Relaxed structures: Fm-3m SrSe(100) on I4/mmm Ca4As2O(001)

1 cell of SrSe(100) on 1 of Ca4As2O(001), with [01-1] along [010]; the film is strained by +2.5% and +2.5% in the plane and −0.6% along its normal. The learned potential PET-MAD placed the film on the substrate, for up to three pairs of terminations. DFT then relaxed up to 6 Å on each side of the interface, with the rest of the substrate held and the rest of the film rigid, and the same atoms of each slab alone.

The interface (6 As, 12 Ca, 3 O, 6 Se and 6 Sr atoms), relaxed in r2SCAN+rVV10:
33
Lattice="4.5304 0 0 0 4.5304 0 0 0 51.84" pbc="T T F"
Ca 0.002 0.004 6.557
As 2.263 2.263 6.963
O 4.53 4.529 9.028
Ca 2.263 0 9.075
Ca 4.527 2.265 9.078
As 2.265 2.265 11.176
Ca 0 0 11.705
Ca 2.265 2.265 14.121
As 0 0 14.65
Ca 2.265 0 16.752
Ca 0 2.265 16.752
O 2.265 2.265 16.752
As 0 0 18.855
Ca 2.265 2.265 19.384
Ca 0 0 21.8
As 2.265 2.265 22.329
O 0 0 24.426
Ca 2.266 0 24.423
Ca 0 2.266 24.422
As 2.266 2.266 26.538
Ca 0.001 0 26.982
Se 0 0.002 29.833
Sr 2.266 2.267 29.752
Sr 0 0.001 32.906
Se 2.265 2.267 32.879
Se 0 0.001 35.991
Sr 2.265 2.266 35.991
Sr 0 0.001 39.098
Se 2.265 2.266 39.098
Se 4.529 0.004 42.189
Sr 2.272 2.272 42.215
Sr 0.001 0.004 45.225
Se 2.264 2.269 45.307

The strained slab of Fm-3m SrSe(100) alone (6 Se and 6 Sr atoms), relaxed in r2SCAN+rVV10:
12
Lattice="4.5304 0 0 0 4.5304 0 0 0 28.8" pbc="T T F"
Se 0.001 0.005 6.641
Sr 2.266 2.268 6.718
Sr 0.001 0.002 9.726
Se 2.262 2.27 9.752
Se 0 0 12.843
Sr 2.265 2.265 12.843
Sr 0 0 15.951
Se 2.265 2.265 15.951
Se 4.529 0.003 19.042
Sr 2.272 2.271 19.067
Sr 0.001 0.003 22.078
Se 2.264 2.268 22.159
